Relaxed structures: amorphous SiO2/HfO2 with an oxide layer of 75% Tb and 25% Th

Each slab has the added oxide between SiO2 below and HfO2 above. Learned potentials melted, quenched and relaxed it. DFT then relaxed only its middle, for up to 12 steps.

A slab (Hf24O109Si24Tb6Th2), relaxed in r2SCAN:
165
Lattice="10.5 0 0 0 10.5 0 0 0 29" pbc="T T F"
O 9.397 2.346 5.13
O 8.346 4.826 5.138
O 0.727 4.237 5.164
Si 9.644 3.925 5.532
O 1.41 1.772 5.6
O 10.32 10.194 5.621
O 6.551 6.678 5.744
O 3.377 3.662 5.808
Si 10.37 1.303 5.917
Si 1.814 3.294 6.011
O 2.364 9.515 6.125
Si 7.235 5.285 6.254
O 4.699 8.564 6.349
O 6.019 4.172 6.399
Si 0.819 9.331 6.576
O 4.219 6.012 6.669
Si 5.361 7.169 6.736
Si 4.443 4.417 6.792
O 0.429 7.787 6.904
O 9.6 4.135 7.119
Si 3.451 9.07 7.254
O 9.992 1.498 7.498
O 1.483 3.366 7.608
O 7.773 5.666 7.763
O 2.749 7.837 8.091
O 0.869 9.965 8.076
Si 0.24 4.218 8.238
O 4.112 3.984 8.316
O 0.948 5.666 8.349
Si 1.226 7.245 8.253
O 5.928 7.349 8.264
O 4.053 10.207 8.256
Si 10.428 0.563 8.751
Si 7.177 6.511 8.982
O 8.828 0.278 9.253
O 8.339 7.452 9.588
O 0.514 7.804 9.586
Si 4.514 0.356 9.662
O 6.137 0.591 9.67
O 3.691 1.758 9.657
O 10.461 3.719 9.706
Si 4.102 3.308 9.77
O 0.428 1.248 10.13
O 6.848 5.345 10.057
Si 7.656 0.987 10.158
O 7.828 2.658 10.263
Si 9.699 7.554 10.496
O 5.442 3.287 10.638
O 3.082 4.133 10.713
Si 0.246 2.679 10.887
Si 6.898 3.921 10.852
O 3.96 9.998 10.925
O 9.89 6.106 11.303
O 9.638 8.672 11.601
O 7.866 0.46 11.669
O 1.585 2.425 11.824
O 9.905 3.49 12.056
Si 2.558 3.725 12.194
O 7.11 4.318 12.403
Si 10.409 5.035 12.397
O 1.559 4.975 12.536
Si 4.193 9.611 12.508
O 5.789 9.595 12.68
Si 7.075 0.034 13.015
O 3.452 8.28 13.022
O 7.29 6.937 13.209
O 3.429 3.214 13.393
O 3.587 0.32 13.496
Si 6.726 5.484 13.542
Tb 9.236 7.787 13.512
Th 1.363 0.781 13.81
O 6.617 1.347 13.811
O 9.972 5.569 13.837
O 5.144 5.455 13.875
O 7.995 9.618 13.979
O 0.366 9.344 14.319
Tb 3.521 6.675 14.459
Tb 4.903 2.126 14.676
O 0.76 2.452 14.82
O 7.528 5.021 14.927
Tb 0.025 4.292 15.595
O 1.939 5.542 15.741
O 5.023 8.054 15.89
O 9.142 7.744 16.047
Tb 7.213 9.187 15.994
O 2.022 0.327 16.088
O 5.883 3.359 16.144
O 2.084 8.102 16.105
Si 7.274 4.132 16.247
O 4.919 0.506 16.331
Hf 0.19 9.113 16.275
O 8.635 3.253 16.399
O 9.192 10.41 16.367
Hf 3.626 9.421 16.535
O 7.306 5.24 17.542
Hf 1.952 6.358 17.516
O 0.023 5.389 17.642
O 6.987 0.023 17.847
O 0.423 2.842 17.8
O 3.671 5.312 17.785
Th 8.94 1.442 17.938
Hf 1.971 1.548 17.911
O 3.681 2.626 17.903
Tb 5.404 6.623 18.012
O 7.276 7.943 17.989
Hf 8.966 6.714 18.121
O 0.242 7.878 18.079
O 3.59 7.995 18.109
O 0.602 0.064 18.325
Hf 5.361 1.349 18.294
O 6.991 2.569 18.339
O 3.366 0.063 18.389
Hf 3.678 4.043 19.452
Hf 0.2 4.097 19.478
O 1.867 5.235 19.505
Hf 7.191 4.067 19.615
O 5.483 5.138 19.649
O 8.899 5.259 19.595
Hf 7.156 9.307 19.564
Hf 3.808 9.143 19.741
Hf 0.071 9.16 19.664
O 8.873 10.374 19.713
O 5.457 10.456 19.808
O 1.912 2.599 19.923
O 9.03 2.76 20
O 5.45 7.913 20.02
O 8.939 7.858 19.967
O 5.22 2.645 20.053
O 1.925 8.366 20.13
O 0.162 3.867 21.697
O 3.668 3.863 21.694
O 7.168 3.865 21.695
O 0.16 9.118 21.709
O 3.667 9.115 21.706
O 7.168 9.117 21.708
O 0.169 1.338 21.895
O 3.669 1.336 21.892
O 7.17 1.337 21.895
O 0.17 6.591 21.902
O 3.67 6.589 21.898
O 7.171 6.59 21.9
Hf 1.919 2.452 22.177
Hf 5.421 2.451 22.178
Hf 8.919 2.455 22.18
Hf 1.919 7.704 22.192
Hf 5.421 7.703 22.191
Hf 8.919 7.707 22.195
Hf 0.17 5.115 23.284
Hf 3.67 5.114 23.28
Hf 7.171 5.114 23.283
Hf 0.168 10.371 23.29
Hf 3.669 10.37 23.287
Hf 7.169 10.369 23.289
O 1.918 3.821 23.648
O 5.419 3.82 23.65
O 1.92 1.017 23.709
O 5.418 1.017 23.709
O 8.919 1.018 23.712
O 8.918 3.822 23.655
O 1.923 6.262 23.714
O 5.42 6.261 23.713
O 8.921 6.263 23.715
O 1.917 9.075 23.662
O 5.418 9.074 23.663
O 8.916 9.075 23.67

A slab (Hf24O109Si24Tb6Th2), relaxed in r2SCAN:
165
Lattice="10.5 0 0 0 10.5 0 0 0 29" pbc="T T F"
O 6.332 1.3 5.03
O 9.19 0.723 5.051
O 3.861 0.31 5.194
O 1.359 10.039 5.277
O 3.289 8.157 5.457
O 3.444 5.372 5.61
Si 7.74 1.018 5.805
Si 2.856 9.693 5.84
Si 10.483 0.13 5.922
Si 4.929 1.329 5.884
O 4.402 2.863 5.964
Si 3.821 6.833 6.236
O 5.456 6.79 6.253
O 7.414 4.981 6.523
O 1.947 3.514 6.609
Si 3.469 4.04 6.559
O 8.003 7.577 6.619
O 7.447 10.14 6.586
O 0.426 1.409 6.792
O 7.867 2.301 6.791
O 9.841 3.925 6.757
O 9.927 9.384 6.795
Si 6.879 6.454 6.948
Si 0.567 2.962 7.184
Si 8.284 3.799 7.219
Si 8.409 9.022 7.224
O 5.157 0.792 7.418
O 3.045 9.826 7.47
O 3.082 6.84 7.715
O 3.98 4.497 8.065
O 5.314 8.679 8.238
Si 4.472 10.071 8.243
O 6.716 6.516 8.567
O 0.556 2.949 8.802
O 8.104 3.951 8.811
O 8.279 9.181 8.816
Si 3.416 5.799 8.949
Si 5.772 7.555 9.35
O 2.527 1.497 9.559
O 4.555 10.472 9.79
O 4.515 6.652 9.863
Si 1.092 2.085 10.039
O 2.204 5.374 9.951
Si 7.87 9.411 10.329
Si 7.761 4.188 10.374
O 7.498 0.451 10.6
O 0.226 0.773 10.563
Si 3.591 0.937 10.632
O 6.66 8.291 10.573
O 6.19 3.782 10.716
O 8.62 2.896 10.966
O 8.007 5.622 10.999
O 1.38 3.118 11.233
O 9.204 9.114 11.299
O 4.322 2.128 11.405
Si 1.679 4.727 11.403
Si 8.023 1.59 11.658
O 2.873 10.473 11.674
Si 10.184 10.387 11.825
Si 5.539 2.999 11.964
O 0.251 5.276 11.995
O 2.807 4.944 12.51
O 9.137 0.872 12.604
O 6.731 1.98 12.556
Tb 8.035 7.061 12.625
O 0.774 9.935 12.921
Si 2.34 10.475 13.198
O 5.18 3.776 13.316
O 8.678 4.064 13.484
Si 10.082 4.869 13.476
O 6.956 8.929 13.479
O 2.307 1.436 13.903
O 3.359 9.557 14.043
O 9.645 6.37 14.055
Tb 5.067 8.003 14.167
O 0.681 4.014 14.33
O 6.793 6.409 14.344
Th 3.133 4.133 14.574
Th 7.024 3.223 14.889
O 3.757 6.389 15.052
O 5.701 1.342 15.239
O 8.586 1.623 15.339
Tb 0.333 1.862 15.336
Tb 7.304 10.265 15.253
Tb 3.705 0.58 15.825
Tb 8.303 6.635 15.846
O 5.335 9.057 16.026
O 1.484 0.106 16.067
O 2.212 2.736 16.189
O 5.09 3.895 16.213
O 8.64 8.777 16.186
O 1.938 7.865 16.332
Si 2.943 6.653 16.432
O 8.307 4.483 16.47
O 2.289 5.192 16.703
Hf 1.395 9.37 17.541
O 3.94 7.03 17.727
O 10.119 0.004 17.804
O 7.052 2.245 17.923
O 10.495 2.772 17.933
O 7.078 7.45 17.901
O 3.487 9.814 17.855
O 6.934 10.089 17.884
O 3.692 1.962 17.964
O 10.419 7.86 18.039
Hf 5.278 3.343 18.097
Hf 2.04 3.529 18.066
Hf 5.299 8.777 18.052
Hf 8.581 3.626 18.236
Hf 8.716 9.062 18.207
O 3.799 4.432 18.949
O 6.652 4.616 18.875
O 1.464 5.23 19.183
O 9.04 5.343 19.165
O 1.594 10.393 19.433
Hf 3.468 0.751 19.544
Hf 6.934 0.914 19.53
Hf 10.441 1.161 19.457
Hf 3.353 6.267 19.556
Hf 7.16 6.365 19.558
Hf 0.088 6.603 19.553
O 5.229 10.153 19.685
O 8.706 10.429 19.813
O 1.803 2.38 19.9
O 5.25 7.333 19.899
O 5.298 2.239 20.005
O 8.746 2.457 19.989
O 1.873 7.618 20.009
O 8.723 7.716 20.017
O 0.021 1.19 21.645
O 3.517 1.191 21.646
O 7.02 1.19 21.646
O 0.021 6.441 21.649
O 3.518 6.44 21.65
O 7.017 6.442 21.649
O 0.018 3.712 21.837
O 3.519 3.713 21.842
O 7.019 3.713 21.84
O 0.019 8.962 21.84
O 3.522 8.965 21.839
O 7.018 8.962 21.843
Hf 1.768 2.595 22.13
Hf 5.269 2.595 22.13
Hf 8.769 2.594 22.13
Hf 1.77 7.845 22.133
Hf 5.268 7.843 22.136
Hf 8.769 7.844 22.134
Hf 0.019 5.178 23.228
Hf 3.518 5.178 23.231
Hf 7.019 5.178 23.229
Hf 0.02 10.429 23.226
Hf 3.521 10.429 23.227
Hf 7.02 10.428 23.229
O 1.768 1.218 23.603
O 5.27 1.213 23.597
O 8.769 1.214 23.599
O 1.769 6.469 23.605
O 5.266 6.464 23.605
O 8.769 6.465 23.603
O 1.766 4.027 23.657
O 5.27 4.023 23.659
O 8.77 4.025 23.657
O 1.77 9.279 23.656
O 5.268 9.273 23.664
O 8.77 9.275 23.66

A slab (Hf24O109Si24Tb6Th2), relaxed in r2SCAN:
165
Lattice="10.5 0 0 0 10.5 0 0 0 29" pbc="T T F"
O 3.067 4.83 5.027
O 5.625 4.54 5.147
O 4.667 7.1 5.096
O 2.52 8.545 5.223
O 5.421 1.825 5.408
O 1.335 2.779 5.437
Si 4.436 5.567 5.541
O 4.965 9.688 5.54
O 0.708 10.421 5.48
O 0.04 7.7 5.557
O 9.241 5.176 5.668
Si 4.02 8.399 5.832
O 3.071 0.876 5.929
O 7.597 3.036 5.906
Si 1.106 8.886 5.94
Si 1.522 1.25 6.043
Si 5.995 3.208 6.012
Si 2.011 4.146 6.069
Si 4.64 0.647 6.174
Si 10.241 6.297 6.335
O 1.077 5.396 6.523
Si 8.636 4.002 6.637
O 4.352 5.691 7.162
O 9.753 3.099 7.378
O 2.792 3.655 7.423
O 5.402 3.393 7.537
O 3.855 8.33 7.462
O 1.115 1.322 7.588
O 1.316 8.785 7.567
O 5.012 0.699 7.758
O 7.817 4.798 7.793
O 9.558 6.74 7.755
Si 4.153 4.334 8.021
Si 10.461 2.067 8.396
Si 2.661 8.774 8.484
Si 8.626 5.834 8.723
O 9.259 0.975 8.839
O 3.032 10.194 9.144
Si 4.218 0.786 9.157
O 3.555 2.188 9.529
O 4.182 4.604 9.602
O 7.479 6.447 9.722
O 9.78 5.339 9.826
O 2.546 7.736 9.754
O 0.36 2.278 9.964
O 5.321 0.5 10.358
Si 9.859 0.987 10.368
Si 3.696 3.406 10.625
O 7.225 3.964 10.636
O 0.185 10.106 10.616
Si 7.149 5.492 11.05
O 2.243 3.86 11.143
Si 9.865 5.964 11.31
Si 3.03 7.946 11.303
O 4.424 8.766 11.307
O 10.165 7.562 11.429
O 8.853 1.236 11.583
Tb 6.723 2.144 11.585
O 4.655 2.975 11.822
Si 0.287 9.043 11.813
Si 4.751 10.278 11.762
O 5.823 5.856 11.866
O 8.424 5.849 12.074
O 1.835 8.674 12.12
O 3.375 0.479 12.21
O 3.413 6.671 12.229
O 0.411 5.249 12.323
Si 1.404 3.951 12.514
O 5.932 0.006 12.825
O 0.641 2.563 12.846
Si 4.848 6.473 12.992
O 10.064 9.553 13.155
O 7.584 2.621 13.558
O 2.478 4.052 13.733
O 5.667 7.659 13.74
Tb 9.632 1.302 13.751
Th 3.056 1.685 13.988
O 4.577 5.511 14.299
Th 9.986 7.166 14.354
O 5.115 2.107 14.679
Si 6.672 2.424 14.878
Tb 5.935 9.518 14.914
O 1.085 1.013 15.043
O 1.168 6.007 14.989
O 3.661 10.009 15.154
O 8.682 5.483 15.281
O 8.171 8.123 15.343
O 7.384 0.996 15.459
Hf 2.863 5.214 15.52
Tb 6.494 6.125 15.486
O 0.478 8.611 15.842
O 6.826 3.619 15.976
O 9.536 2.669 16.243
O 2.262 3.395 16.297
Hf 2.344 9.218 16.418
O 5.697 7.905 16.494
O 2.893 7.257 16.589
Hf 0.908 2.002 16.787
Hf 8.819 4.463 16.977
O 4.534 5.361 17.031
Tb 9.216 8.665 17.24
Hf 7.908 1.359 17.405
O 9.821 0.404 17.549
O 1.981 0.418 17.602
O 7.238 5.631 17.691
O 10.168 5.812 17.745
O 5.62 1.443 17.792
O 7.428 9.925 17.815
Hf 4.533 7.313 17.853
O 3.778 9.225 18.061
Tb 5.546 3.695 18.184
O 7.851 3.1 18.335
Hf 4.085 0.608 18.848
O 0.63 2.43 18.837
O 0.594 8.543 18.822
O 3.593 2.674 19.047
Hf 0.418 0.002 19.304
O 8.602 7.789 19.282
O 5.978 7.735 19.357
Hf 0.134 6.541 19.482
Hf 7.271 6.146 19.618
Hf 7.21 9.349 19.706
Hf 1.969 3.13 20.029
O 5.652 5.084 19.995
O 1.705 5.178 19.954
O 5.542 10.498 20.094
O 9.02 10.466 20.097
O 2.155 0.629 20.165
O 9.109 5.435 20.183
O 0.297 3.888 21.783
O 3.795 3.886 21.784
O 7.294 3.887 21.782
O 0.296 9.138 21.781
O 3.795 9.136 21.782
O 7.296 9.137 21.78
O 0.297 1.165 21.976
O 3.797 1.164 21.977
O 7.296 1.163 21.975
O 0.297 6.414 21.977
O 3.796 6.412 21.979
O 7.297 6.413 21.975
Hf 2.046 0.051 22.266
Hf 5.546 0.051 22.265
Hf 9.047 0.051 22.264
Hf 2.046 5.3 22.268
Hf 5.546 5.3 22.267
Hf 9.047 5.3 22.267
Hf 0.297 2.636 23.366
Hf 3.797 2.635 23.367
Hf 7.296 2.635 23.366
Hf 0.297 7.887 23.366
Hf 3.797 7.886 23.367
Hf 7.297 7.886 23.363
O 2.044 3.931 23.743
O 5.546 3.932 23.742
O 9.046 3.929 23.739
O 2.044 9.181 23.74
O 5.547 9.181 23.739
O 9.045 9.18 23.737
O 2.047 1.488 23.79
O 5.546 1.49 23.79
O 9.046 1.488 23.789
O 2.046 6.739 23.792
O 5.548 6.741 23.789
O 9.047 6.739 23.791

A slab (Hf24O109Si24Tb6Th2), relaxed in r2SCAN:
165
Lattice="10.5 0 0 0 10.5 0 0 0 29" pbc="T T F"
O 4.816 9.271 5.083
O 5.303 1.534 5.209
O 2.946 6.941 5.306
O 7.318 10.379 5.294
O 1.127 8.597 5.397
O 5.71 4.229 5.51
Si 5.718 0.02 5.657
O 1.994 0.681 5.727
O 5.503 6.865 5.791
Si 4.252 7.87 5.799
O 0.053 6.23 5.873
O 7.854 5.862 6.009
Si 1.434 7.113 5.992
O 9.991 10.393 6
Si 5.011 2.874 6.091
O 3.381 3.003 6.057
O 0.699 2.908 6.167
Si 1.025 9.971 6.226
Si 8.499 0.38 6.306
O 8.59 2.023 6.284
Si 6.28 5.552 6.298
Si 2.096 2.129 6.483
Si 9.253 5.872 6.841
Si 9.8 2.844 7.014
O 5.594 0.103 7.28
O 3.852 8.416 7.266
O 9.397 4.352 7.38
O 5.571 2.79 7.636
O 1.685 7.072 7.612
O 8.112 10.235 7.75
O 1.512 9.627 7.756
O 6.005 5.307 7.899
O 2.183 1.842 8.087
O 9.069 6.907 8.105
Si 2.499 8.381 8.147
O 10.091 1.973 8.35
Si 6.66 10.375 8.462
Si 5.738 3.947 8.775
Si 1.028 1.939 9.186
O 6.211 9.015 9.236
O 4.154 4.202 9.262
O 6.66 0.991 9.611
O 2.729 8.253 9.718
Si 9.393 6.896 9.759
O 0.918 0.592 10.029
O 0.51 6.838 10.044
O 1.726 3.11 10.142
O 6.478 3.431 10.101
O 8.972 8.347 10.326
O 4.238 1.893 10.424
Si 3.384 3.315 10.376
Si 5.885 1.967 10.615
O 8.778 5.704 10.706
Si 1.639 7.722 10.776
Si 5.91 8.844 10.824
O 5.729 7.312 11.301
O 4.56 9.553 11.399
Si 0.59 0.09 11.496
O 1.034 9.017 11.586
O 7.163 9.526 11.642
Si 8.698 9.112 11.749
O 9.496 0.086 11.788
O 3.515 3.939 11.84
O 2.296 6.87 11.971
O 9.02 3.344 12.139
O 6.068 1.675 12.178
Si 8.862 4.943 12.193
O 1.484 0.978 12.508
Tb 1.822 4.734 12.803
Tb 4.261 0.487 13.018
O 10.191 5.532 13.022
O 9.224 8.313 13.034
O 7.486 5.164 13.096
Th 4.487 7.508 13.101
Tb 7.84 2.05 13.483
O 2.888 9.092 13.818
O 5.681 9.228 13.779
O 0.974 3.102 13.998
Th 0.685 7.795 14.043
Si 1.188 1.497 14.082
O 2.498 6.048 14.486
O 0.013 0.538 14.618
Si 6.726 4.932 14.554
O 5.437 5.947 14.601
O 6.237 3.379 14.712
O 2.594 1.153 14.765
O 7.82 0.406 15.115
O 4.819 0.628 15.285
O 8.766 2.774 15.325
Tb 10.134 4.345 15.432
O 10.194 6.66 15.619
Hf 6.307 9.693 15.647
O 7.867 5.365 15.654
Hf 3.128 9.855 15.756
O 4.502 8.393 16.048
O 1.525 8.554 16.039
Hf 9.366 1.114 16.28
Tb 3.889 6.219 16.3
O 7.59 8.398 16.41
O 0.565 2.396 16.55
Tb 5.203 2.425 16.719
Hf 8.582 6.87 16.809
O 5.413 4.744 17.241
O 6.083 0.313 17.434
O 2.614 4.839 17.624
O 10.234 10.101 17.585
O 10.171 4.566 17.71
O 2.64 10.108 17.709
Hf 1.127 8.629 18.021
O 3.265 2.23 18.127
Hf 1.376 3.258 18.07
O 8.651 1.555 18.203
O 10.113 7.289 18.393
O 7.753 6.109 18.467
O 2.753 7.396 18.478
O 6.165 2.637 18.786
Hf 6.363 4.63 18.993
Hf 2.839 0.693 19.349
Hf 6.516 0.714 19.285
Hf 9.858 0.528 19.369
Hf 9.627 5.524 19.353
Hf 2.845 5.729 19.427
O 0.988 1.851 19.451
O 1.146 9.766 19.838
O 4.668 10.434 19.837
O 1.111 4.746 19.868
O 4.586 4.88 19.903
O 8.111 10.083 19.914
O 8.192 4.265 19.983
O 2.866 0.666 21.543
O 6.362 0.662 21.545
O 9.866 0.661 21.549
O 2.868 5.916 21.551
O 6.363 5.912 21.554
O 9.863 5.912 21.553
O 2.86 3.389 21.746
O 6.362 3.388 21.745
O 9.866 3.385 21.744
O 2.862 8.64 21.748
O 6.364 8.635 21.744
O 9.863 8.636 21.74
Hf 1.113 4.5 22.038
Hf 4.612 4.502 22.038
Hf 8.115 4.502 22.036
Hf 4.614 9.75 22.031
Hf 1.112 9.752 22.03
Hf 8.113 9.751 22.03
Hf 2.863 1.913 23.131
Hf 6.361 1.914 23.128
Hf 9.864 1.915 23.131
Hf 2.863 7.166 23.135
Hf 6.364 7.164 23.135
Hf 9.864 7.168 23.133
O 1.121 0.62 23.503
O 4.615 0.62 23.503
O 8.106 0.623 23.501
O 1.119 5.872 23.507
O 4.614 5.869 23.513
O 8.115 5.872 23.509
O 1.111 3.06 23.564
O 4.609 3.06 23.559
O 8.115 3.062 23.556
O 1.109 8.313 23.558
O 4.614 8.309 23.557
O 8.114 8.313 23.557

A slab (Hf24O109Si24Tb6Th2), relaxed in r2SCAN:
165
Lattice="10.5 0 0 0 10.5 0 0 0 29" pbc="T T F"
O 3.835 1.949 5.073
O 5.42 7.312 5.072
O 7.179 9.641 5.233
O 4.566 9.791 5.155
O 4.214 4.76 5.32
O 2.009 0.063 5.507
O 2.869 7.014 5.611
O 0.617 8.298 5.564
Si 5.799 8.831 5.638
O 9.753 10.49 5.565
Si 3.579 0.453 5.716
O 0.619 5.64 5.699
Si 4.319 6.324 5.815
O 7.817 1.751 5.922
Si 3.627 3.347 5.919
Si 8.202 0.136 6.045
O 2.006 3.444 6.097
Si 0.658 9.84 6.061
O 9.778 3.491 6.207
Si 1.352 7.005 6.159
Si 0.667 4.243 6.529
Si 8.435 2.931 6.907
O 5.976 8.555 7.231
O 3.978 0.544 7.294
O 4.425 3.103 7.315
O 7.401 4.099 7.43
O 4.625 6.351 7.418
O 8.092 10.269 7.64
O 0.725 9.852 7.67
O 1.272 7.04 7.793
O 0.771 4.534 8.128
Si 4.677 1.736 8.153
Si 5.634 7.336 8.244
O 8.822 2.155 8.274
O 6.238 1.427 8.477
O 9.288 5.971 8.456
Si 7.788 0.97 8.688
Si 7.872 5.129 8.717
Si 0.381 5.983 8.7
O 6.863 6.361 8.694
O 2.622 8.741 9.066
Si 1.25 9.601 9.138
O 3.962 1.71 9.624
O 4.994 7.852 9.653
O 1.677 0.427 9.964
O 0.093 8.822 9.954
O 8.408 0.453 10.067
O 7.792 4.554 10.192
O 0.854 6.114 10.241
Si 3.631 8.438 10.268
Si 3.107 0.82 10.675
O 3.913 9.863 11.038
O 8.498 7.632 11.185
O 2.916 7.424 11.339
Si 9.771 8.536 11.313
Si 8.893 0.851 11.539
Si 1.52 6.609 11.617
O 10.06 1.937 11.988
Tb 7.658 5.839 12.008
O 2.786 1.478 12.084
O 7.529 1.482 12.124
O 9.523 9.948 12.103
O 0.41 7.709 12.294
O 9.088 4.41 12.725
O 1.669 5.467 12.709
O 5.732 6.756 13.098
Si 9.676 3.044 13.157
Si 7.231 1.412 13.725
Tb 5.235 8.989 13.713
O 4.023 4.696 13.856
Th 1.882 0.815 14.023
O 6.871 10.385 13.975
O 8.524 6.722 14.082
O 8.709 2.153 14.216
O 6.123 2.463 14.19
O 0.474 3.216 14.199
Si 4.869 6.027 14.27
O 3.58 10.152 14.441
Hf 2.122 4.627 14.482
Hf 10.289 7.45 14.466
O 0.437 9.361 14.699
O 3.867 7.164 14.874
O 2.877 2.648 15.013
O 1.143 6.265 15.293
O 5.871 5.359 15.389
Th 4.918 3.148 15.835
O 5.969 8.545 15.806
Tb 7.549 6.643 16.114
O 0.864 0.934 16.237
O 9.379 7.965 16.23
Tb 9.787 2.656 16.257
O 8.6 0.775 16.358
O 3.152 4.903 16.479
Hf 10.05 9.849 16.541
O 5.768 0.759 16.573
O 8.589 4.558 16.696
Tb 2.717 7.365 16.836
Si 5.39 9.696 16.773
O 3.848 9.497 17.299
O 3.703 2.527 17.945
O 1.054 9.251 17.879
Tb 2.365 0.71 18.037
O 6.365 2.774 17.996
O 0.994 2.906 17.959
Hf 7.443 0.815 18.066
O 6.663 5.895 18.134
O 1.48 6.022 18.169
O 6.295 9.493 18.177
Hf 2.509 4.256 18.291
O 8.878 2.343 18.503
Hf 7.787 4.228 18.498
O 9.072 10.138 18.536
O 4.102 7.473 18.969
O 9.43 7.577 19.364
O 4.092 4.456 19.529
Hf 5.074 2.451 19.623
O 4.03 0.592 19.663
Hf 10.481 2.712 19.701
O 9.393 4.546 19.667
Hf 5.407 6.073 19.674
Hf 0.203 6.169 19.704
Hf 4.965 9.229 19.656
Hf 10.472 9.251 19.654
O 0.967 0.83 19.945
O 6.606 1 20.027
O 1.376 4.207 20.167
O 6.533 4.224 20.198
O 1.347 7.812 20.254
O 6.327 7.814 20.263
O 0.077 2.532 21.803
O 5.323 2.548 21.802
O 0.081 6.035 21.805
O 5.326 6.038 21.802
O 0.074 9.541 21.798
O 5.324 9.536 21.795
O 2.601 2.542 22.002
O 7.851 2.542 21.997
O 2.604 6.039 21.998
O 7.856 6.036 21.991
O 2.601 9.541 21.99
O 7.848 9.537 22.001
Hf 1.486 0.79 22.284
Hf 6.739 0.79 22.284
Hf 1.488 4.29 22.289
Hf 6.735 4.29 22.287
Hf 1.489 7.79 22.282
Hf 6.737 7.785 22.283
Hf 4.072 2.541 23.388
Hf 9.322 2.537 23.385
Hf 4.074 6.04 23.387
Hf 9.322 6.036 23.385
Hf 4.072 9.539 23.378
Hf 9.325 9.537 23.383
O 0.115 0.785 23.757
O 2.925 0.788 23.809
O 5.365 0.791 23.75
O 8.175 0.79 23.811
O 0.115 4.285 23.759
O 2.925 4.293 23.819
O 5.366 4.293 23.762
O 8.174 4.29 23.813
O 0.116 7.792 23.751
O 2.925 7.794 23.808
O 5.366 7.79 23.754
O 8.175 7.783 23.811
